Relaxed surfaces of Ti2Nb2C3 (R-3m)

Miller indices refer to the conventional cell with roughly a = 3.1 Å, c = 29.6 Å. A slab's termination, or an adsorbate's site, needn't be the most stable one. Unless it was free, the lattice is the bulk crystal's, which may come from another functional.

A (0001) slab (3 C, 2 Nb and 2 Ti atoms), relaxed in RPBE:
7
Lattice="3.1347 0 0 -1.5673 2.7147 0 0 0 22.2113" pbc="T T F"
Nb 0 0 7.453
C 0 1.81 8.553
Ti 1.567 0.905 9.913
C 0 0 11.106
Ti 0 1.81 12.299
C 1.567 0.905 13.658
Nb 0 0 14.759

A (0001) slab with CO added as an adsorbate (10 C, 6 Nb, 1 O and 6 Ti atoms), relaxed in RPBE with the first 12 atoms held:
23
Lattice="0 5.4294 0 -4.702 2.7147 0 0 0 22.2113" pbc="T T F"
Nb 0 0 6.203
Nb -1.567 2.715 6.203
Nb -3.135 5.429 6.203
C -3.135 1.81 7.303
C 0 1.81 7.303
C -1.567 4.525 7.303
Ti -1.567 0.905 8.663
Ti -3.135 3.62 8.663
Ti 0 3.62 8.663
C 0 0 9.856
C -1.567 2.715 9.856
C -3.135 5.429 9.856
Ti -1.558 4.53 11.03
Ti -0.003 1.813 11.067
Ti -3.133 7.235 11.067
C -3.114 3.632 12.416
C -0.026 3.62 12.383
C -1.581 6.311 12.383
Nb -1.587 2.758 13.558
Nb -3.107 5.39 13.558
Nb -0.112 5.365 13.59
C -1.41 4.615 14.961
O -2.455 4.012 15.427

A (0001) slab with CO added as an adsorbate (10 C, 6 Nb, 1 O and 6 Ti atoms), relaxed in RPBE with the first 12 atoms held:
23
Lattice="0 5.4294 0 -4.702 2.7147 0 0 0 22.2113" pbc="T T F"
Nb 0 0 6.203
Nb -1.567 2.715 6.203
Nb -3.135 5.429 6.203
C -3.135 1.81 7.303
C 0 1.81 7.303
C -1.567 4.525 7.303
Ti -1.567 0.905 8.663
Ti -3.135 3.62 8.663
Ti 0 3.62 8.663
C 0 0 9.856
C -1.567 2.715 9.856
C -3.135 5.429 9.856
Ti -3.141 1.814 11.055
Ti -4.694 4.527 11.062
Ti -1.565 4.516 11.062
C -1.583 0.914 12.336
C -3.121 3.638 12.414
C -0.009 3.599 12.414
Nb -1.572 2.682 13.537
Nb -3.109 5.45 13.537
Nb -0.025 0.015 13.551
C -1.269 0.732 15.029
O -2.313 1.336 15.433
